Relaxed structures from a DFT study of gaseous ReI3; name: rhenium triiodide

They can include metastable forms and fragments. An ion may have rearranged or come apart. Learned potentials proposed many of the starting structures.

The neutral form of ReI3 (3 I and 1 Re atoms, quintet), relaxed in ωB97X-D3(BJ):
4
pbc="F F F"
Re 0.183 -0.073 -0.022
I -1.177 1.546 -1.433
I -1.553 -0.487 1.79
I 2.547 -0.986 -0.335

The cation of ReI3 (3 I and 1 Re atoms, charge +1, quartet), relaxed in ωB97X-D3(BJ):
4
pbc="F F F"
Re 0 0.001 0
I -0.984 1.577 -1.621
I -1.285 -0.688 1.988
I 2.269 -0.89 -0.367

The anion of ReI3 (3 I and 1 Re atoms, charge -1, sextet), relaxed in ωB97X-D3(BJ):
4
pbc="F F F"
Re 0.002 -0.007 0.008
I -1.019 1.695 -1.771
I -1.453 -0.747 2.111
I 2.47 -0.941 -0.348
